Relaxed structures from a DFT study of the solute Sn on the (0001) surface of Ru (P63/mmc); unreconstructed, on the vicinal (01-19) surface with terraces 10.5 Å wide on average, between A and B steps in turn, one Sn per 8.1 Å of step

They can include metastable forms, forms that only their symmetry keeps from distorting, and reference structures, such as a clean host or a free molecule. Many lattices were held, and may come from another functional.

A slab (137 Ru and 1 Sn atoms), relaxed in PBEsol with the first 69 atoms held:
138
Lattice="8.0601 0 0 4.0301 21.3647 0 0 0 24.2" pbc="T T F"
Ru 2.687 12.112 5.488
Ru 5.373 12.112 5.488
Ru 8.06 12.112 5.488
Ru 1.343 1.81 5.565
Ru 4.03 1.81 5.565
Ru 6.717 1.81 5.565
Ru 4.03 14.392 5.949
Ru 6.717 14.392 5.949
Ru 9.403 14.392 5.949
Ru 2.687 4.09 6.026
Ru 5.373 4.09 6.026
Ru 8.06 4.09 6.026
Ru 5.373 16.673 6.41
Ru 8.06 16.673 6.41
Ru 10.747 16.673 6.41
Ru 1.343 6.371 6.487
Ru 4.03 6.371 6.487
Ru 6.717 6.371 6.487
Ru 2.687 8.651 6.949
Ru 5.373 8.651 6.949
Ru 8.06 8.651 6.949
Ru 4.03 18.954 6.872
Ru 6.717 18.954 6.872
Ru 9.403 18.954 6.872
Ru 5.373 21.234 7.333
Ru 8.06 21.234 7.333
Ru 10.747 21.234 7.333
Ru 4.03 10.932 7.41
Ru 6.717 10.932 7.41
Ru 9.403 10.932 7.41
Ru 2.687 2.15 7.794
Ru 5.373 2.15 7.794
Ru 8.06 2.15 7.794
Ru 2.687 13.213 7.871
Ru 5.373 13.213 7.871
Ru 8.06 13.213 7.871
Ru 1.343 4.431 8.255
Ru 4.03 4.431 8.255
Ru 6.717 4.431 8.255
Ru 4.03 15.493 8.332
Ru 6.717 15.493 8.332
Ru 9.403 15.493 8.332
Ru 2.687 6.711 8.717
Ru 5.373 6.711 8.717
Ru 8.06 6.711 8.717
Ru 5.373 17.774 8.793
Ru 8.06 17.774 8.793
Ru 10.747 17.774 8.793
Ru 4.03 8.992 9.178
Ru 6.717 8.992 9.178
Ru 9.403 8.992 9.178
Ru 4.03 20.054 9.255
Ru 6.717 20.054 9.255
Ru 9.403 20.054 9.255
Ru 2.687 11.272 9.639
Ru 5.373 11.272 9.639
Ru 8.06 11.272 9.639
Ru 1.343 0.97 9.716
Ru 4.03 0.97 9.716
Ru 6.717 0.97 9.716
Ru 4.03 13.553 10.1
Ru 6.717 13.553 10.1
Ru 9.403 13.553 10.1
Ru 2.687 3.251 10.177
Ru 5.373 3.251 10.177
Ru 8.06 3.251 10.177
Ru 5.373 15.834 10.562
Ru 8.06 15.834 10.562
Ru 10.747 15.834 10.562
Ru 4.034 5.533 10.628
Ru 6.713 5.533 10.628
Ru 1.343 5.524 10.655
Ru 4.031 18.117 11.006
Ru 6.716 18.117 11.006
Ru 9.403 18.122 11.007
Ru 2.686 7.825 11.087
Ru 5.373 7.823 11.097
Ru 8.061 7.825 11.087
Ru 5.373 20.41 11.493
Ru 8.062 20.409 11.496
Ru 10.745 20.409 11.496
Ru 4.031 10.115 11.554
Ru 6.716 10.115 11.554
Ru 9.403 10.112 11.556
Ru 2.686 1.308 11.967
Ru 5.373 1.306 11.969
Ru 8.061 1.308 11.967
Ru 2.687 12.383 12.035
Ru 5.373 12.384 12.034
Ru 8.06 12.383 12.035
Ru 1.343 3.589 12.388
Ru 4.022 3.584 12.437
Ru 6.725 3.584 12.437
Ru 4.03 14.653 12.513
Ru 6.717 14.653 12.513
Ru 9.403 14.652 12.512
Ru 2.688 5.879 12.833
Ru 8.059 5.879 12.833
Ru 5.373 5.864 12.88
Ru 5.373 16.924 12.94
Ru 8.059 16.925 12.943
Ru 10.748 16.925 12.943
Ru 4.027 8.15 13.321
Ru 6.72 8.15 13.321
Ru 9.403 8.142 13.329
Ru 4.028 19.203 13.389
Ru 6.718 19.203 13.389
Ru 9.403 19.194 13.39
Ru 2.684 10.474 13.819
Ru 5.373 10.471 13.815
Ru 8.063 10.474 13.819
Ru 1.343 0.154 13.88
Ru 4.02 0.168 13.886
Ru 6.727 0.168 13.886
Ru 4.029 12.738 14.205
Ru 6.717 12.738 14.205
Ru 9.403 12.74 14.204
Ru 2.736 2.34 14.283
Ru 8.011 2.34 14.283
Ru 5.373 2.427 14.287
Ru 5.373 14.996 14.649
Ru 4.123 4.688 14.738
Ru 6.624 4.688 14.738
Ru 8.059 14.995 14.65
Ru 10.748 14.995 14.65
Sn 1.343 4.617 15.144
Ru 4.03 17.308 15.097
Ru 6.716 17.308 15.097
Ru 9.403 17.302 15.1
Ru 5.373 7.017 15.152
Ru 2.711 7.072 15.191
Ru 8.036 7.072 15.191
Ru 5.373 19.473 15.49
Ru 8.063 19.465 15.49
Ru 10.744 19.465 15.49
Ru 4.03 9.185 15.575
Ru 6.717 9.185 15.575
Ru 9.403 9.186 15.589

A slab (137 Ru and 1 Sn atoms), relaxed in PBEsol with the first 69 atoms held:
138
Lattice="8.0601 0 0 4.0301 21.3647 0 0 0 24.2" pbc="T T F"
Ru 2.687 12.112 5.488
Ru 5.373 12.112 5.488
Ru 8.06 12.112 5.488
Ru 1.343 1.81 5.565
Ru 4.03 1.81 5.565
Ru 6.717 1.81 5.565
Ru 4.03 14.392 5.949
Ru 6.717 14.392 5.949
Ru 9.403 14.392 5.949
Ru 2.687 4.09 6.026
Ru 5.373 4.09 6.026
Ru 8.06 4.09 6.026
Ru 5.373 16.673 6.41
Ru 8.06 16.673 6.41
Ru 10.747 16.673 6.41
Ru 1.343 6.371 6.487
Ru 4.03 6.371 6.487
Ru 6.717 6.371 6.487
Ru 2.687 8.651 6.949
Ru 5.373 8.651 6.949
Ru 8.06 8.651 6.949
Ru 4.03 18.954 6.872
Ru 6.717 18.954 6.872
Ru 9.403 18.954 6.872
Ru 5.373 21.234 7.333
Ru 8.06 21.234 7.333
Ru 10.747 21.234 7.333
Ru 4.03 10.932 7.41
Ru 6.717 10.932 7.41
Ru 9.403 10.932 7.41
Ru 2.687 2.15 7.794
Ru 5.373 2.15 7.794
Ru 8.06 2.15 7.794
Ru 2.687 13.213 7.871
Ru 5.373 13.213 7.871
Ru 8.06 13.213 7.871
Ru 1.343 4.431 8.255
Ru 4.03 4.431 8.255
Ru 6.717 4.431 8.255
Ru 4.03 15.493 8.332
Ru 6.717 15.493 8.332
Ru 9.403 15.493 8.332
Ru 2.687 6.711 8.717
Ru 5.373 6.711 8.717
Ru 8.06 6.711 8.717
Ru 5.373 17.774 8.793
Ru 8.06 17.774 8.793
Ru 10.747 17.774 8.793
Ru 4.03 8.992 9.178
Ru 6.717 8.992 9.178
Ru 9.403 8.992 9.178
Ru 4.03 20.054 9.255
Ru 6.717 20.054 9.255
Ru 9.403 20.054 9.255
Ru 2.687 11.272 9.639
Ru 5.373 11.272 9.639
Ru 8.06 11.272 9.639
Ru 1.343 0.97 9.716
Ru 4.03 0.97 9.716
Ru 6.717 0.97 9.716
Ru 4.03 13.553 10.1
Ru 6.717 13.553 10.1
Ru 9.403 13.553 10.1
Ru 2.687 3.251 10.177
Ru 5.373 3.251 10.177
Ru 8.06 3.251 10.177
Ru 5.373 15.834 10.562
Ru 8.06 15.834 10.562
Ru 10.747 15.834 10.562
Ru 1.344 5.528 10.633
Ru 4.029 5.528 10.633
Ru 6.717 5.53 10.639
Ru 4.029 18.123 11.006
Ru 6.717 18.123 11.007
Ru 9.405 18.123 11.006
Ru 2.687 7.822 11.095
Ru 5.376 7.819 11.093
Ru 8.058 7.819 11.093
Ru 4.032 10.106 11.549
Ru 9.402 10.106 11.549
Ru 5.374 20.415 11.491
Ru 8.059 20.415 11.491
Ru 10.747 20.413 11.486
Ru 6.717 10.12 11.578
Ru 2.687 1.309 11.957
Ru 5.372 1.307 11.96
Ru 8.061 1.307 11.96
Ru 2.687 12.421 11.991
Ru 5.366 12.378 12.053
Ru 8.067 12.378 12.053
Ru 1.342 3.576 12.418
Ru 4.032 3.576 12.418
Ru 6.717 3.574 12.42
Ru 4.035 14.667 12.507
Ru 6.717 14.659 12.508
Ru 9.398 14.667 12.507
Ru 2.687 5.845 12.879
Ru 5.367 5.856 12.873
Ru 8.066 5.856 12.873
Ru 5.377 16.949 12.942
Ru 8.056 16.949 12.942
Ru 10.747 16.945 12.941
Ru 4.045 8.088 13.329
Ru 6.717 8.125 13.337
Ru 9.389 8.088 13.329
Ru 4.029 19.22 13.389
Ru 6.717 19.219 13.393
Ru 9.405 19.22 13.389
Ru 1.344 0.167 13.88
Ru 4.029 0.167 13.88
Ru 6.717 0.157 13.878
Ru 5.443 10.453 13.867
Ru 7.991 10.453 13.867
Sn 2.687 10.562 14.054
Ru 6.717 12.749 14.224
Ru 2.687 2.413 14.263
Ru 5.374 2.41 14.266
Ru 8.06 2.41 14.266
Ru 4.108 12.864 14.257
Ru 9.326 12.864 14.257
Ru 5.372 15.021 14.642
Ru 8.062 15.021 14.642
Ru 10.747 15.025 14.64
Ru 1.34 4.664 14.725
Ru 4.034 4.664 14.725
Ru 6.717 4.659 14.718
Ru 4.038 17.33 15.1
Ru 6.717 17.346 15.107
Ru 9.396 17.33 15.1
Ru 2.687 6.942 15.17
Ru 5.368 6.936 15.167
Ru 8.066 6.936 15.167
Ru 5.369 19.487 15.497
Ru 8.064 19.487 15.497
Ru 10.747 19.483 15.497
Ru 6.717 9.121 15.623
Ru 4.103 9.018 15.697
Ru 9.331 9.018 15.697

A slab (137 Ru and 1 Sn atoms), relaxed in PBEsol with the first 69 atoms held:
138
Lattice="8.0601 0 0 4.0301 21.3647 0 0 0 24.2" pbc="T T F"
Ru 2.687 12.112 5.488
Ru 5.373 12.112 5.488
Ru 8.06 12.112 5.488
Ru 1.343 1.81 5.565
Ru 4.03 1.81 5.565
Ru 6.717 1.81 5.565
Ru 4.03 14.392 5.949
Ru 6.717 14.392 5.949
Ru 9.403 14.392 5.949
Ru 2.687 4.09 6.026
Ru 5.373 4.09 6.026
Ru 8.06 4.09 6.026
Ru 5.373 16.673 6.41
Ru 8.06 16.673 6.41
Ru 10.747 16.673 6.41
Ru 1.343 6.371 6.487
Ru 4.03 6.371 6.487
Ru 6.717 6.371 6.487
Ru 2.687 8.651 6.949
Ru 5.373 8.651 6.949
Ru 8.06 8.651 6.949
Ru 4.03 18.954 6.872
Ru 6.717 18.954 6.872
Ru 9.403 18.954 6.872
Ru 5.373 21.234 7.333
Ru 8.06 21.234 7.333
Ru 10.747 21.234 7.333
Ru 4.03 10.932 7.41
Ru 6.717 10.932 7.41
Ru 9.403 10.932 7.41
Ru 2.687 2.15 7.794
Ru 5.373 2.15 7.794
Ru 8.06 2.15 7.794
Ru 2.687 13.213 7.871
Ru 5.373 13.213 7.871
Ru 8.06 13.213 7.871
Ru 1.343 4.431 8.255
Ru 4.03 4.431 8.255
Ru 6.717 4.431 8.255
Ru 4.03 15.493 8.332
Ru 6.717 15.493 8.332
Ru 9.403 15.493 8.332
Ru 2.687 6.711 8.717
Ru 5.373 6.711 8.717
Ru 8.06 6.711 8.717
Ru 5.373 17.774 8.793
Ru 8.06 17.774 8.793
Ru 10.747 17.774 8.793
Ru 4.03 8.992 9.178
Ru 6.717 8.992 9.178
Ru 9.403 8.992 9.178
Ru 4.03 20.054 9.255
Ru 6.717 20.054 9.255
Ru 9.403 20.054 9.255
Ru 2.687 11.272 9.639
Ru 5.373 11.272 9.639
Ru 8.06 11.272 9.639
Ru 1.343 0.97 9.716
Ru 4.03 0.97 9.716
Ru 6.717 0.97 9.716
Ru 4.03 13.553 10.1
Ru 6.717 13.553 10.1
Ru 9.403 13.553 10.1
Ru 2.687 3.251 10.177
Ru 5.373 3.251 10.177
Ru 8.06 3.251 10.177
Ru 5.373 15.834 10.562
Ru 8.06 15.834 10.562
Ru 10.747 15.834 10.562
Ru 1.343 5.53 10.639
Ru 4.027 5.529 10.635
Ru 6.72 5.529 10.635
Ru 4.03 18.12 11.006
Ru 6.717 18.12 11.006
Ru 9.403 18.121 11.009
Ru 2.688 7.818 11.088
Ru 5.373 7.825 11.104
Ru 8.059 7.818 11.088
Ru 5.373 20.413 11.495
Ru 8.059 20.41 11.495
Ru 10.748 20.41 11.495
Ru 4.038 10.116 11.556
Ru 6.709 10.116 11.556
Ru 9.403 10.111 11.569
Ru 2.684 1.309 11.963
Ru 5.373 1.31 11.96
Ru 8.063 1.309 11.963
Ru 2.686 12.389 12.035
Ru 5.373 12.377 12.046
Ru 8.061 12.389 12.035
Ru 1.343 3.583 12.425
Ru 4.032 3.582 12.428
Ru 6.715 3.582 12.428
Ru 9.403 14.65 12.509
Ru 4.035 14.658 12.509
Ru 6.712 14.658 12.509
Ru 2.688 5.867 12.879
Ru 5.373 5.864 12.868
Ru 8.059 5.867 12.879
Ru 5.373 16.93 12.939
Ru 8.061 16.932 12.943
Ru 10.746 16.932 12.943
Ru 4.017 8.145 13.326
Ru 6.73 8.145 13.326
Ru 9.403 8.147 13.283
Ru 4.03 19.209 13.395
Ru 6.716 19.209 13.395
Ru 9.403 19.207 13.395
Ru 2.687 10.477 13.776
Ru 5.373 10.463 13.84
Ru 8.06 10.477 13.776
Ru 1.343 0.155 13.878
Ru 4.026 0.17 13.883
Ru 6.721 0.17 13.883
Ru 9.403 12.743 14.194
Ru 4.031 12.753 14.206
Ru 6.716 12.753 14.206
Ru 2.699 2.414 14.27
Ru 5.373 2.39 14.269
Ru 8.047 2.414 14.27
Ru 5.373 14.997 14.647
Ru 8.058 15.002 14.647
Ru 10.749 15.002 14.647
Ru 1.343 4.702 14.72
Ru 4.021 4.71 14.72
Ru 6.726 4.71 14.72
Ru 4.028 17.31 15.097
Ru 6.718 17.31 15.097
Ru 9.403 17.31 15.1
Ru 2.726 6.903 15.166
Ru 8.021 6.903 15.166
Ru 5.373 7.008 15.17
Ru 5.373 19.468 15.498
Ru 8.059 19.469 15.495
Ru 10.747 19.469 15.495
Ru 4.098 9.176 15.604
Ru 6.649 9.176 15.604
Sn 9.403 9.264 15.937

A slab (138 Ru and 1 Sn atoms), relaxed in PBEsol with the first 69 atoms held:
139
Lattice="8.0601 0 0 4.0301 21.3647 0 0 0 24.2" pbc="T T F"
Ru 2.687 12.112 5.488
Ru 5.373 12.112 5.488
Ru 8.06 12.112 5.488
Ru 1.343 1.81 5.565
Ru 4.03 1.81 5.565
Ru 6.717 1.81 5.565
Ru 4.03 14.392 5.949
Ru 6.717 14.392 5.949
Ru 9.403 14.392 5.949
Ru 2.687 4.09 6.026
Ru 5.373 4.09 6.026
Ru 8.06 4.09 6.026
Ru 5.373 16.673 6.41
Ru 8.06 16.673 6.41
Ru 10.747 16.673 6.41
Ru 1.343 6.371 6.487
Ru 4.03 6.371 6.487
Ru 6.717 6.371 6.487
Ru 2.687 8.651 6.949
Ru 5.373 8.651 6.949
Ru 8.06 8.651 6.949
Ru 4.03 18.954 6.872
Ru 6.717 18.954 6.872
Ru 9.403 18.954 6.872
Ru 5.373 21.234 7.333
Ru 8.06 21.234 7.333
Ru 10.747 21.234 7.333
Ru 4.03 10.932 7.41
Ru 6.717 10.932 7.41
Ru 9.403 10.932 7.41
Ru 2.687 2.15 7.794
Ru 5.373 2.15 7.794
Ru 8.06 2.15 7.794
Ru 2.687 13.213 7.871
Ru 5.373 13.213 7.871
Ru 8.06 13.213 7.871
Ru 1.343 4.431 8.255
Ru 4.03 4.431 8.255
Ru 6.717 4.431 8.255
Ru 4.03 15.493 8.332
Ru 6.717 15.493 8.332
Ru 9.403 15.493 8.332
Ru 2.687 6.711 8.717
Ru 5.373 6.711 8.717
Ru 8.06 6.711 8.717
Ru 5.373 17.774 8.793
Ru 8.06 17.774 8.793
Ru 10.747 17.774 8.793
Ru 4.03 8.992 9.178
Ru 6.717 8.992 9.178
Ru 9.403 8.992 9.178
Ru 4.03 20.054 9.255
Ru 6.717 20.054 9.255
Ru 9.403 20.054 9.255
Ru 2.687 11.272 9.639
Ru 5.373 11.272 9.639
Ru 8.06 11.272 9.639
Ru 1.343 0.97 9.716
Ru 4.03 0.97 9.716
Ru 6.717 0.97 9.716
Ru 4.03 13.553 10.1
Ru 6.717 13.553 10.1
Ru 9.403 13.553 10.1
Ru 2.687 3.251 10.177
Ru 5.373 3.251 10.177
Ru 8.06 3.251 10.177
Ru 5.373 15.834 10.562
Ru 8.06 15.834 10.562
Ru 10.747 15.834 10.562
Ru 1.343 5.532 10.638
Ru 4.03 5.531 10.636
Ru 6.717 5.532 10.638
Ru 4.03 18.121 11.007
Ru 6.717 18.123 11.01
Ru 9.404 18.123 11.01
Ru 2.685 7.818 11.094
Ru 5.375 7.818 11.094
Ru 8.06 7.822 11.093
Ru 5.374 20.414 11.495
Ru 8.06 20.417 11.495
Ru 10.747 20.414 11.495
Ru 4.03 10.113 11.567
Ru 6.706 10.108 11.555
Ru 9.415 10.108 11.555
Ru 2.685 1.312 11.966
Ru 5.375 1.312 11.966
Ru 8.06 1.312 11.964
Ru 2.689 12.377 12.043
Ru 5.371 12.377 12.043
Ru 8.06 12.387 12.045
Ru 1.341 3.587 12.427
Ru 4.03 3.588 12.425
Ru 6.719 3.587 12.427
Ru 4.03 14.656 12.509
Ru 6.718 14.661 12.506
Ru 9.402 14.661 12.506
Ru 2.686 5.858 12.877
Ru 5.374 5.858 12.877
Ru 8.06 5.872 12.886
Ru 5.371 16.933 12.943
Ru 8.06 16.931 12.946
Ru 10.749 16.933 12.943
Ru 4.03 8.131 13.32
Ru 6.713 8.148 13.323
Ru 9.407 8.148 13.323
Ru 4.03 19.215 13.395
Ru 6.721 19.214 13.398
Ru 9.4 19.214 13.398
Ru 8.06 10.418 13.754
Ru 2.693 10.462 13.815
Ru 5.367 10.462 13.815
Ru 1.342 0.162 13.883
Ru 4.03 0.165 13.881
Ru 6.718 0.162 13.883
Ru 4.03 12.751 14.209
Ru 6.671 12.763 14.232
Ru 9.45 12.763 14.232
Ru 2.686 2.429 14.27
Ru 5.374 2.429 14.27
Ru 8.06 2.425 14.271
Ru 5.373 14.997 14.648
Ru 10.747 14.997 14.648
Ru 1.342 4.69 14.728
Ru 4.03 4.692 14.728
Ru 6.718 4.69 14.728
Ru 8.06 15.019 14.654
Ru 4.03 17.323 15.1
Ru 6.715 17.309 15.098
Ru 9.406 17.309 15.098
Ru 2.691 6.999 15.163
Ru 5.37 6.999 15.163
Ru 8.06 7.028 15.175
Ru 5.376 19.472 15.498
Ru 8.06 19.464 15.502
Ru 10.744 19.472 15.498
Ru 4.03 9.16 15.58
Ru 6.704 9.167 15.619
Ru 9.416 9.167 15.619
Sn 8.06 11.528 16.264

A slab (137 Ru and 1 Sn atoms), relaxed in PBEsol with the first 69 atoms held:
138
Lattice="8.0601 0 0 4.0301 21.3647 0 0 0 24.2" pbc="T T F"
Ru 2.687 12.112 5.488
Ru 5.373 12.112 5.488
Ru 8.06 12.112 5.488
Ru 1.343 1.81 5.565
Ru 4.03 1.81 5.565
Ru 6.717 1.81 5.565
Ru 4.03 14.392 5.949
Ru 6.717 14.392 5.949
Ru 9.403 14.392 5.949
Ru 2.687 4.09 6.026
Ru 5.373 4.09 6.026
Ru 8.06 4.09 6.026
Ru 5.373 16.673 6.41
Ru 8.06 16.673 6.41
Ru 10.747 16.673 6.41
Ru 1.343 6.371 6.487
Ru 4.03 6.371 6.487
Ru 6.717 6.371 6.487
Ru 2.687 8.651 6.949
Ru 5.373 8.651 6.949
Ru 8.06 8.651 6.949
Ru 4.03 18.954 6.872
Ru 6.717 18.954 6.872
Ru 9.403 18.954 6.872
Ru 5.373 21.234 7.333
Ru 8.06 21.234 7.333
Ru 10.747 21.234 7.333
Ru 4.03 10.932 7.41
Ru 6.717 10.932 7.41
Ru 9.403 10.932 7.41
Ru 2.687 2.15 7.794
Ru 5.373 2.15 7.794
Ru 8.06 2.15 7.794
Ru 2.687 13.213 7.871
Ru 5.373 13.213 7.871
Ru 8.06 13.213 7.871
Ru 1.343 4.431 8.255
Ru 4.03 4.431 8.255
Ru 6.717 4.431 8.255
Ru 4.03 15.493 8.332
Ru 6.717 15.493 8.332
Ru 9.403 15.493 8.332
Ru 2.687 6.711 8.717
Ru 5.373 6.711 8.717
Ru 8.06 6.711 8.717
Ru 5.373 17.774 8.793
Ru 8.06 17.774 8.793
Ru 10.747 17.774 8.793
Ru 4.03 8.992 9.178
Ru 6.717 8.992 9.178
Ru 9.403 8.992 9.178
Ru 4.03 20.054 9.255
Ru 6.717 20.054 9.255
Ru 9.403 20.054 9.255
Ru 2.687 11.272 9.639
Ru 5.373 11.272 9.639
Ru 8.06 11.272 9.639
Ru 1.343 0.97 9.716
Ru 4.03 0.97 9.716
Ru 6.717 0.97 9.716
Ru 4.03 13.553 10.1
Ru 6.717 13.553 10.1
Ru 9.403 13.553 10.1
Ru 2.687 3.251 10.177
Ru 5.373 3.251 10.177
Ru 8.06 3.251 10.177
Ru 5.373 15.834 10.562
Ru 8.06 15.834 10.562
Ru 10.747 15.834 10.562
Ru 1.343 5.527 10.64
Ru 4.03 5.535 10.633
Ru 6.716 5.535 10.633
Ru 4.031 18.119 11.012
Ru 6.716 18.119 11.012
Ru 9.403 18.12 11.009
Ru 2.685 7.824 11.092
Ru 5.373 7.825 11.093
Ru 8.062 7.824 11.092
Ru 5.373 20.417 11.489
Ru 8.053 20.415 11.508
Ru 10.754 20.415 11.508
Ru 4.029 10.114 11.557
Ru 6.718 10.114 11.557
Ru 9.403 10.116 11.556
Ru 2.69 1.317 11.933
Ru 5.373 1.315 11.949
Ru 8.057 1.317 11.933
Ru 2.686 12.376 12.031
Ru 5.373 12.379 12.031
Ru 8.061 12.376 12.031
Ru 1.343 3.591 12.437
Ru 4.03 3.603 12.416
Ru 6.717 3.603 12.416
Ru 4.03 14.644 12.509
Ru 6.716 14.644 12.509
Ru 9.403 14.647 12.507
Ru 2.687 5.877 12.872
Ru 5.373 5.884 12.872
Ru 8.06 5.877 12.872
Ru 5.373 16.912 12.943
Ru 8.061 16.924 12.937
Ru 10.746 16.924 12.937
Ru 4.032 8.147 13.32
Ru 6.715 8.147 13.32
Ru 9.403 8.147 13.324
Ru 4.025 19.181 13.425
Ru 6.722 19.181 13.425
Ru 9.403 19.206 13.409
Ru 2.683 10.467 13.822
Ru 5.373 10.466 13.817
Ru 8.064 10.467 13.822
Ru 4.091 0.147 13.889
Ru 6.656 0.147 13.889
Ru 5.373 2.425 14.249
Ru 4.029 12.728 14.202
Ru 6.718 12.728 14.202
Ru 9.403 12.726 14.202
Sn 1.343 0.191 14.34
Ru 2.737 2.543 14.309
Ru 8.01 2.543 14.309
Ru 5.373 14.947 14.644
Ru 8.061 14.974 14.641
Ru 10.746 14.974 14.641
Ru 1.343 4.7 14.734
Ru 4.021 4.704 14.718
Ru 6.726 4.704 14.718
Ru 4.004 17.241 15.094
Ru 6.743 17.241 15.094
Ru 9.403 17.301 15.103
Ru 2.695 7.028 15.164
Ru 5.373 7.042 15.17
Ru 8.052 7.028 15.164
Ru 8.053 19.41 15.525
Ru 10.754 19.41 15.525
Ru 4.028 9.18 15.584
Ru 6.719 9.18 15.584
Ru 9.403 9.18 15.587
Ru 5.373 19.245 15.652

A slab (137 Ru and 1 Sn atoms), relaxed in PBEsol with the first 69 atoms held:
138
Lattice="8.0601 0 0 4.0301 21.3647 0 0 0 24.2" pbc="T T F"
Ru 2.687 12.112 5.488
Ru 5.373 12.112 5.488
Ru 8.06 12.112 5.488
Ru 1.343 1.81 5.565
Ru 4.03 1.81 5.565
Ru 6.717 1.81 5.565
Ru 4.03 14.392 5.949
Ru 6.717 14.392 5.949
Ru 9.403 14.392 5.949
Ru 2.687 4.09 6.026
Ru 5.373 4.09 6.026
Ru 8.06 4.09 6.026
Ru 5.373 16.673 6.41
Ru 8.06 16.673 6.41
Ru 10.747 16.673 6.41
Ru 1.343 6.371 6.487
Ru 4.03 6.371 6.487
Ru 6.717 6.371 6.487
Ru 2.687 8.651 6.949
Ru 5.373 8.651 6.949
Ru 8.06 8.651 6.949
Ru 4.03 18.954 6.872
Ru 6.717 18.954 6.872
Ru 9.403 18.954 6.872
Ru 5.373 21.234 7.333
Ru 8.06 21.234 7.333
Ru 10.747 21.234 7.333
Ru 4.03 10.932 7.41
Ru 6.717 10.932 7.41
Ru 9.403 10.932 7.41
Ru 2.687 2.15 7.794
Ru 5.373 2.15 7.794
Ru 8.06 2.15 7.794
Ru 2.687 13.213 7.871
Ru 5.373 13.213 7.871
Ru 8.06 13.213 7.871
Ru 1.343 4.431 8.255
Ru 4.03 4.431 8.255
Ru 6.717 4.431 8.255
Ru 4.03 15.493 8.332
Ru 6.717 15.493 8.332
Ru 9.403 15.493 8.332
Ru 2.687 6.711 8.717
Ru 5.373 6.711 8.717
Ru 8.06 6.711 8.717
Ru 5.373 17.774 8.793
Ru 8.06 17.774 8.793
Ru 10.747 17.774 8.793
Ru 4.03 8.992 9.178
Ru 6.717 8.992 9.178
Ru 9.403 8.992 9.178
Ru 4.03 20.054 9.255
Ru 6.717 20.054 9.255
Ru 9.403 20.054 9.255
Ru 2.687 11.272 9.639
Ru 5.373 11.272 9.639
Ru 8.06 11.272 9.639
Ru 1.343 0.97 9.716
Ru 4.03 0.97 9.716
Ru 6.717 0.97 9.716
Ru 4.03 13.553 10.1
Ru 6.717 13.553 10.1
Ru 9.403 13.553 10.1
Ru 2.687 3.251 10.177
Ru 5.373 3.251 10.177
Ru 8.06 3.251 10.177
Ru 5.373 15.834 10.562
Ru 8.06 15.834 10.562
Ru 10.747 15.834 10.562
Ru 1.343 5.533 10.636
Ru 4.03 5.533 10.636
Ru 6.717 5.531 10.638
Ru 4.024 18.12 11.007
Ru 6.717 18.115 11.014
Ru 9.409 18.12 11.007
Ru 2.687 7.821 11.093
Ru 5.373 7.822 11.092
Ru 8.06 7.822 11.092
Ru 5.375 20.414 11.485
Ru 8.059 20.414 11.485
Ru 10.747 20.409 11.508
Ru 4.029 10.112 11.557
Ru 6.717 10.113 11.557
Ru 9.404 10.112 11.557
Ru 2.687 1.309 11.972
Ru 5.37 1.319 11.966
Ru 8.064 1.319 11.966
Ru 2.687 12.376 12.037
Ru 5.373 12.379 12.036
Ru 8.06 12.379 12.036
Ru 1.342 3.59 12.422
Ru 4.031 3.59 12.422
Ru 6.717 3.588 12.425
Ru 6.717 14.648 12.507
Ru 4.032 14.651 12.505
Ru 9.402 14.651 12.505
Ru 2.687 5.864 12.875
Ru 5.373 5.867 12.875
Ru 8.06 5.867 12.875
Ru 5.369 16.922 12.947
Ru 8.065 16.922 12.947
Ru 10.747 16.928 12.956
Ru 4.03 8.138 13.322
Ru 6.717 8.139 13.319
Ru 9.403 8.138 13.322
Ru 4.026 19.219 13.379
Ru 6.717 19.229 13.373
Ru 9.408 19.219 13.379
Ru 6.717 0.188 13.847
Ru 2.687 10.459 13.818
Ru 5.369 10.468 13.826
Ru 8.065 10.468 13.826
Ru 1.347 0.163 13.863
Ru 4.026 0.163 13.863
Ru 4.033 12.732 14.2
Ru 6.717 12.7 14.202
Ru 9.4 12.732 14.2
Ru 2.687 2.437 14.271
Ru 5.37 2.439 14.272
Ru 8.064 2.439 14.272
Ru 5.356 15.008 14.643
Ru 8.077 15.008 14.643
Ru 1.343 4.695 14.725
Ru 4.03 4.695 14.725
Ru 6.717 4.691 14.728
Ru 10.747 14.999 14.658
Ru 4.081 17.21 15.097
Ru 9.353 17.21 15.097
Ru 6.717 17.331 15.087
Ru 2.687 7.009 15.163
Ru 5.374 7.013 15.163
Ru 8.06 7.013 15.163
Ru 5.429 19.467 15.519
Ru 8.004 19.467 15.519
Ru 4.031 9.168 15.584
Ru 6.717 9.171 15.583
Ru 9.403 9.168 15.584
Sn 10.747 19.561 15.874
